Relaxed surfaces of Os4TlSb12 (Im-3)

Miller indices refer to the conventional cell with roughly a = 9.4 Å. A slab's termination, or an adsorbate's site, needn't be the most stable one. Unless it was free, the lattice is the bulk crystal's, which may come from another functional.

A (100) slab (8 Os, 24 Sb and 2 Tl atoms), relaxed in r2SCAN with the first 17 atoms held:
34
Lattice="9.4011 0 0 0 9.4011 0 0 0 22.3323" pbc="T T F"
Sb 3.169 0 6.063
Sb 6.232 0 6.063
Sb 4.701 3.275 6.267
Sb 4.701 6.127 6.267
Os 2.396 2.305 6.905
Os 7.005 2.305 6.905
Os 2.396 7.096 6.905
Os 7.005 7.096 6.905
Sb 0 1.44 7.604
Sb 1.476 4.701 7.612
Sb 7.925 4.701 7.612
Sb 0 7.961 7.604
Sb 3.232 1.51 9.182
Sb 6.169 1.51 9.182
Tl 4.701 4.701 9.182
Sb 3.232 7.891 9.182
Sb 6.169 7.891 9.182
Sb 0 1.453 10.66
Sb 1.479 4.701 10.678
Sb 7.922 4.701 10.678
Sb 0 7.948 10.66
Os 2.372 2.314 11.613
Os 7.029 2.314 11.613
Os 2.372 7.087 11.613
Os 7.029 7.087 11.613
Sb 4.701 3.271 12.084
Sb 4.701 6.13 12.084
Sb 3.225 0 12.285
Sb 6.176 0 12.285
Tl 0 0 13.709
Sb 1.442 3.252 13.883
Sb 7.959 3.252 13.883
Sb 1.442 6.15 13.883
Sb 7.959 6.15 13.883

A (100) slab (8 Os, 24 Sb and 2 Tl atoms), relaxed in r2SCAN with the first 17 atoms held:
34
Lattice="9.4011 0 0 0 9.4011 0 0 0 22.3323" pbc="T T F"
Sb 1.442 3.256 5.994
Sb 7.959 3.256 5.994
Sb 1.442 6.145 5.994
Sb 7.959 6.145 5.994
Tl 0 0 6.112
Sb 3.212 0 7.617
Sb 6.189 0 7.617
Sb 4.701 3.282 7.792
Sb 4.701 6.119 7.792
Os 2.35 2.35 8.3
Os 7.051 2.35 8.3
Os 2.35 7.051 8.3
Os 7.051 7.051 8.3
Sb 0 1.469 9.141
Sb 0 7.932 9.141
Sb 1.51 4.701 9.182
Sb 7.891 4.701 9.182
Sb 3.22 1.496 10.701
Sb 6.181 1.496 10.701
Sb 3.22 7.905 10.701
Sb 6.181 7.905 10.701
Tl 4.701 4.701 10.824
Sb 1.476 4.701 12.246
Sb 7.925 4.701 12.246
Sb 0 1.443 12.26
Sb 0 7.958 12.26
Os 2.397 2.306 12.971
Os 7.004 2.306 12.971
Os 2.397 7.095 12.971
Os 7.004 7.095 12.971
Sb 4.701 3.268 13.661
Sb 4.701 6.133 13.661
Sb 3.164 0 13.821
Sb 6.237 0 13.821

A (100) slab with OH added as an adsorbate (1 H, 1 O, 8 Os, 24 Sb and 2 Tl atoms), relaxed in r2SCAN with the first 17 atoms held:
36
Lattice="9.4011 0 0 0 9.4011 0 0 0 22.3323" pbc="T T F"
Sb 3.169 0 6.063
Sb 6.232 0 6.063
Sb 4.701 3.275 6.267
Sb 4.701 6.127 6.267
Os 2.396 2.305 6.905
Os 7.005 2.305 6.905
Os 2.396 7.096 6.905
Os 7.005 7.096 6.905
Sb 0 1.44 7.604
Sb 1.476 4.701 7.612
Sb 7.925 4.701 7.612
Sb 0 7.961 7.604
Sb 3.232 1.51 9.182
Sb 6.169 1.51 9.182
Tl 4.701 4.701 9.182
Sb 3.232 7.891 9.182
Sb 6.169 7.891 9.182
Sb 1.487 4.732 10.596
Sb 9.387 1.453 10.656
Sb 7.918 4.695 10.652
Sb 9.392 7.95 10.662
Os 2.357 2.341 11.573
Os 7.022 2.326 11.61
Os 2.355 7.085 11.641
Os 7.027 7.087 11.624
Sb 4.689 3.282 12.078
Sb 4.691 6.132 12.101
Sb 3.18 0.013 12.288
Sb 6.155 0.001 12.309
Sb 1.263 3.286 13.709
Sb 8.058 5.952 13.752
Tl 9.337 9.238 13.75
Sb 7.8 3.074 14.039
Sb 1.535 6.138 14
O 2.111 2.401 15.294
H 1.806 2.794 16.12

A (100) slab with OH added as an adsorbate (1 H, 1 O, 8 Os, 24 Sb and 2 Tl atoms), relaxed in r2SCAN with the first 17 atoms held:
36
Lattice="9.4011 0 0 0 9.4011 0 0 0 22.3323" pbc="T T F"
Sb 1.442 3.256 5.994
Sb 7.959 3.256 5.994
Sb 1.442 6.145 5.994
Sb 7.959 6.145 5.994
Tl 0 0 6.112
Sb 3.212 0 7.617
Sb 6.189 0 7.617
Sb 4.701 3.282 7.792
Sb 4.701 6.119 7.792
Os 2.35 2.35 8.3
Os 7.051 2.35 8.3
Os 2.35 7.051 8.3
Os 7.051 7.051 8.3
Sb 0 1.469 9.141
Sb 0 7.932 9.141
Sb 1.51 4.701 9.182
Sb 7.891 4.701 9.182
Sb 3.222 1.497 10.711
Sb 6.179 1.497 10.711
Sb 3.223 7.91 10.705
Sb 6.178 7.91 10.705
Tl 4.701 4.712 10.834
Sb 0 1.461 12.195
Sb 1.478 4.7 12.234
Sb 7.923 4.7 12.234
Sb 0 7.938 12.191
Os 2.376 2.313 12.983
Os 7.026 2.313 12.983
Os 2.38 7.088 12.974
Os 7.021 7.088 12.974
Sb 4.701 3.271 13.673
Sb 4.701 6.159 13.691
Sb 2.787 9.396 13.894
Sb 6.614 9.396 13.894
O 4.701 9.381 15.037
H 4.701 0.804 15.544

A (100) slab with OH added as an adsorbate (1 H, 1 O, 8 Os, 24 Sb and 2 Tl atoms), relaxed in r2SCAN with the first 17 atoms held:
36
Lattice="9.4011 0 0 0 9.4011 0 0 0 22.3323" pbc="T T F"
Sb 3.169 0 6.063
Sb 6.232 0 6.063
Sb 4.701 3.275 6.267
Sb 4.701 6.127 6.267
Os 2.396 2.305 6.905
Os 7.005 2.305 6.905
Os 2.396 7.096 6.905
Os 7.005 7.096 6.905
Sb 0 1.44 7.604
Sb 1.476 4.701 7.612
Sb 7.925 4.701 7.612
Sb 0 7.961 7.604
Sb 3.232 1.51 9.182
Sb 6.169 1.51 9.182
Tl 4.701 4.701 9.182
Sb 3.232 7.891 9.182
Sb 6.169 7.891 9.182
Sb 1.479 4.736 10.622
Sb 7.919 4.669 10.604
Sb 9.392 1.451 10.663
Sb 0.008 7.962 10.659
Os 2.344 2.344 11.604
Os 7.023 2.328 11.588
Os 2.378 7.1 11.613
Os 7.062 7.052 11.577
Sb 4.69 3.278 12.065
Sb 4.719 6.142 12.071
Sb 3.194 0.023 12.306
Sb 6.211 9.389 12.423
Sb 1.225 3.459 13.672
Sb 8.142 5.999 13.666
Tl 9.245 9.378 13.939
Sb 7.762 3.134 13.988
Sb 1.622 6.301 14.012
O 6.531 9.213 14.447
H 6.279 0.627 14.9

A (100) slab (8 Os, 24 Sb and 2 Tl atoms), relaxed in r2SCAN with the first 17 atoms held:
34
Lattice="9.4011 0 0 0 9.4011 0 0 0 22.3323" pbc="T T F"
Sb 3.169 0 6.063
Sb 6.232 0 6.063
Sb 4.701 3.275 6.267
Sb 4.701 6.127 6.267
Os 2.396 2.305 6.905
Os 7.005 2.305 6.905
Os 2.396 7.096 6.905
Os 7.005 7.096 6.905
Sb 0 1.44 7.604
Sb 1.476 4.701 7.612
Sb 7.925 4.701 7.612
Sb 0 7.961 7.604
Sb 3.232 1.51 9.182
Sb 6.169 1.51 9.182
Tl 4.701 4.701 9.182
Sb 3.232 7.891 9.182
Sb 6.169 7.891 9.182
Sb 1.482 4.728 10.629
Sb 7.917 4.673 10.631
Sb 9.392 1.454 10.658
Sb 0.007 7.946 10.655
Os 2.342 2.338 11.617
Os 7.022 2.314 11.617
Os 2.376 7.086 11.617
Os 7.057 7.065 11.621
Sb 4.687 3.28 12.085
Sb 4.711 6.121 12.086
Sb 3.211 0.013 12.298
Sb 6.168 9.388 12.295
Sb 1.249 3.435 13.7
Sb 8.148 5.956 13.701
Tl 9.368 9.377 13.678
Sb 7.781 3.107 14.021
Sb 1.617 6.282 14.02

A (100) slab (8 Os, 24 Sb and 2 Tl atoms), relaxed in r2SCAN with the first 17 atoms held:
34
Lattice="9.4011 0 0 0 9.4011 0 0 0 22.3323" pbc="T T F"
Sb 1.442 3.256 5.994
Sb 7.959 3.256 5.994
Sb 1.442 6.145 5.994
Sb 7.959 6.145 5.994
Tl 0 0 6.112
Sb 3.212 0 7.617
Sb 6.189 0 7.617
Sb 4.701 3.282 7.792
Sb 4.701 6.119 7.792
Os 2.35 2.35 8.3
Os 7.051 2.35 8.3
Os 2.35 7.051 8.3
Os 7.051 7.051 8.3
Sb 0 1.469 9.141
Sb 0 7.932 9.141
Sb 1.51 4.701 9.182
Sb 7.891 4.701 9.182
Sb 3.225 1.491 10.712
Sb 6.176 1.491 10.712
Sb 3.225 7.91 10.712
Sb 6.176 7.91 10.712
Tl 4.701 4.701 10.836
Sb 0 1.466 12.165
Sb 1.463 4.701 12.248
Sb 7.938 4.701 12.248
Sb 0 7.936 12.165
Os 2.38 2.304 12.981
Os 7.021 2.304 12.981
Os 2.38 7.097 12.981
Os 7.021 7.097 12.981
Sb 4.701 3.26 13.699
Sb 4.701 6.141 13.699
Sb 2.633 0 13.908
Sb 6.768 0 13.908

A (100) slab with O2H added as an adsorbate (1 H, 2 O, 8 Os, 24 Sb and 2 Tl atoms), relaxed in r2SCAN with the first 17 atoms held:
37
Lattice="9.4011 0 0 0 9.4011 0 0 0 22.3323" pbc="T T F"
Sb 1.442 3.256 5.994
Sb 7.959 3.256 5.994
Sb 1.442 6.145 5.994
Sb 7.959 6.145 5.994
Tl 0 0 6.112
Sb 3.212 0 7.617
Sb 6.189 0 7.617
Sb 4.701 3.282 7.792
Sb 4.701 6.119 7.792
Os 2.35 2.35 8.3
Os 7.051 2.35 8.3
Os 2.35 7.051 8.3
Os 7.051 7.051 8.3
Sb 0 1.469 9.141
Sb 0 7.932 9.141
Sb 1.51 4.701 9.182
Sb 7.891 4.701 9.182
Sb 3.215 1.527 10.749
Sb 6.17 1.522 10.74
Sb 3.226 7.939 10.681
Sb 6.172 7.933 10.677
Tl 4.694 4.681 10.776
Sb 9.379 1.394 12.132
Sb 7.916 4.714 12.133
Sb 1.462 4.74 12.159
Sb 9.396 7.93 12.241
Os 2.396 7.096 12.922
Os 6.996 7.083 12.926
Os 7.111 2.322 13.18
Os 2.224 2.377 13.342
Sb 4.69 6.117 13.599
Sb 4.718 3.247 13.711
Sb 6.219 9.384 13.82
Sb 3.234 9.366 13.87
O 1.335 2.838 14.773
H 8.948 2.979 14.805
O 7.972 3.075 14.753

A (100) slab with O2H added as an adsorbate (1 H, 2 O, 8 Os, 24 Sb and 2 Tl atoms), relaxed in r2SCAN with the first 17 atoms held:
37
Lattice="9.4011 0 0 0 9.4011 0 0 0 22.3323" pbc="T T F"
Sb 1.442 3.256 5.994
Sb 7.959 3.256 5.994
Sb 1.442 6.145 5.994
Sb 7.959 6.145 5.994
Tl 0 0 6.112
Sb 3.212 0 7.617
Sb 6.189 0 7.617
Sb 4.701 3.282 7.792
Sb 4.701 6.119 7.792
Os 2.35 2.35 8.3
Os 7.051 2.35 8.3
Os 2.35 7.051 8.3
Os 7.051 7.051 8.3
Sb 0 1.469 9.141
Sb 0 7.932 9.141
Sb 1.51 4.701 9.182
Sb 7.891 4.701 9.182
Sb 3.185 1.538 10.738
Sb 6.132 1.489 10.687
Sb 3.228 7.944 10.685
Sb 6.186 7.906 10.695
Tl 4.736 4.714 10.802
Sb 9.349 1.44 12.188
Sb 1.457 4.727 12.153
Sb 9.397 7.958 12.235
Sb 7.911 4.691 12.254
Os 2.397 7.106 12.937
Os 6.975 2.306 12.956
Os 7.003 7.088 12.968
Os 2.307 2.342 13.19
Sb 4.689 6.127 13.635
Sb 4.692 3.255 13.676
Sb 3.196 9.385 13.845
Sb 6.225 9.396 13.807
O 1.362 2.903 14.772
O 2.169 2.922 15.993
H 1.513 3.279 16.609

A (100) slab with O2H added as an adsorbate (1 H, 2 O, 8 Os, 24 Sb and 2 Tl atoms), relaxed in r2SCAN with the first 17 atoms held:
37
Lattice="9.4011 0 0 0 9.4011 0 0 0 22.3323" pbc="T T F"
Sb 3.169 0 6.063
Sb 6.232 0 6.063
Sb 4.701 3.275 6.267
Sb 4.701 6.127 6.267
Os 2.396 2.305 6.905
Os 7.005 2.305 6.905
Os 2.396 7.096 6.905
Os 7.005 7.096 6.905
Sb 0 1.44 7.604
Sb 1.476 4.701 7.612
Sb 7.925 4.701 7.612
Sb 0 7.961 7.604
Sb 3.232 1.51 9.182
Sb 6.169 1.51 9.182
Tl 4.701 4.701 9.182
Sb 3.232 7.891 9.182
Sb 6.169 7.891 9.182
Sb 1.485 4.735 10.59
Sb 9.38 1.454 10.653
Sb 7.915 4.696 10.654
Sb 9.392 7.951 10.662
Os 2.351 2.344 11.562
Os 7.02 2.328 11.621
Os 2.357 7.086 11.637
Os 7.028 7.087 11.627
Sb 4.68 3.276 12.091
Sb 4.691 6.13 12.1
Sb 3.181 0.016 12.284
Sb 6.152 0.001 12.307
Sb 1.246 3.311 13.681
Sb 8.064 5.958 13.755
Tl 9.35 9.264 13.751
Sb 1.546 6.147 13.998
Sb 7.786 3.074 14.052
O 3.472 2.582 15.33
O 2.02 2.469 15.386
H 3.622 3.211 16.049
